Relaxed surfaces of BiTeF (R-3m)

Miller indices refer to the conventional cell with roughly a = 4.2 Å, c = 29.6 Å. A slab's termination, or an adsorbate's site, needn't be the most stable one. Unless it was free, the lattice is the bulk crystal's, which may come from another functional.

A (01-12) slab (8 Bi, 8 F and 8 Te atoms), relaxed in r2SCAN with the first 10 atoms held:
24
Lattice="4.2908 0 0 0 10.2798 0 0 0 27.7138" pbc="T T F"
Te 0 9.703 11.301
Bi 0 2.453 12.054
Bi 2.145 7.593 12.054
Te 0 5.484 12.806
F 2.145 2.216 13.271
F 0 1.796 14.443
Te 2.145 8.807 14.908
Bi 2.145 1.558 15.66
Bi 0 6.698 15.66
Te 2.145 4.588 16.413
Te 2.145 0.682 7.407
F 0 3.581 7.55
Bi 0 8.974 8.458
Bi 2.145 3.352 8.627
Te 2.145 6.756 9.076
F 0 3.369 9.986
F 2.145 2.425 10.788
F 0 1.586 16.925
F 2.145 0.642 17.727
Te 0 7.535 18.638
Bi 0 0.659 19.087
Bi 2.145 5.317 19.256
F 2.145 0.43 20.164
Te 0 3.33 20.307

A (10-11) slab (16 Bi, 16 F and 16 Te atoms), relaxed in r2SCAN with the first 22 atoms held:
48
Lattice="8.5816 0 0 -2.1454 10.0534 0 0 0 29.2105" pbc="T T F"
F 0 5.499 11.54
F 4.291 5.499 11.54
Te 2.145 8.812 12.377
Te 6.436 8.812 12.377
Bi 2.145 5.713 12.761
Bi 6.436 5.713 12.761
Te 2.145 2.615 13.146
Te 6.436 2.615 13.146
F 0 5.928 13.983
F 4.291 5.928 13.983
Bi 0 0.916 14.605
Bi 4.291 0.916 14.605
F 2.145 5.956 15.228
F 6.436 5.956 15.228
Te 0 9.27 16.064
Te 4.291 9.27 16.064
Bi 0 6.171 16.449
Bi 4.291 6.171 16.449
Te 0 3.073 16.834
Te 4.291 3.073 16.834
F 2.145 6.386 17.671
F 6.436 6.386 17.671
Bi 6.396 9.326 7.375
F 6.707 5.316 7.778
F 2.345 5.006 7.894
Te 0.223 8.191 8.626
Te 4.002 8.319 8.555
Te 0.013 1.731 8.95
Te 4.242 2.025 9.158
Bi 4.017 5.13 9.212
Bi -0.277 5.331 9.163
F 6.461 5.437 10.337
F 2.172 5.432 10.378
Bi 2.193 0.486 10.846
Bi 6.365 0.459 10.752
Bi 2.098 1.346 18.365
Bi 6.508 1.372 18.459
F -0.027 6.453 18.833
F 4.266 6.448 18.874
Bi 2.423 6.553 20.047
Bi 6.71 6.755 19.998
Te -2.096 9.86 20.053
Te 4.278 0.1 20.261
Te 1.923 3.694 20.585
Te 6.725 3.565 20.655
F -0.2 6.878 21.317
F 4.02 6.569 21.433
Bi 4.331 2.558 21.835

A (01-15) slab (10 Bi, 10 F and 10 Te atoms), relaxed in r2SCAN with the first 13 atoms held:
30
Lattice="4.2908 0 0 2.1454 11.7428 0 0 0 29.8207" pbc="T T F"
Bi 2.145 10.755 12.034
F 4.291 10.155 13.119
Te 4.291 6.142 13.544
Bi 2.145 3.903 13.612
Te 4.291 1.665 13.681
F 2.145 9.395 14.106
Bi 4.291 8.795 15.191
F 2.145 8.195 16.277
Te 2.145 4.182 16.701
Bi 4.291 1.944 16.77
Te 4.291 11.448 16.838
F 4.291 7.435 17.263
Bi 2.145 6.835 18.348
Te 4.289 10.396 6.89
Te 4.289 5.906 7.281
Bi 2.145 8.213 7.472
F 4.292 1.247 8.017
Bi 2.147 0.721 8.92
Bi 4.292 5.823 10.224
F 4.291 0.521 10.383
Te 2.146 8.162 10.402
Te 2.145 3.678 10.533
F 4.291 11.046 10.782
F 4.29 6.301 19.51
Bi 4.291 11.301 19.797
Te 4.291 2.005 20.017
F 2.145 5.161 20
Te 2.146 9.254 20.376
Bi 4.29 4.635 21.172
F 2.145 4.191 22.237
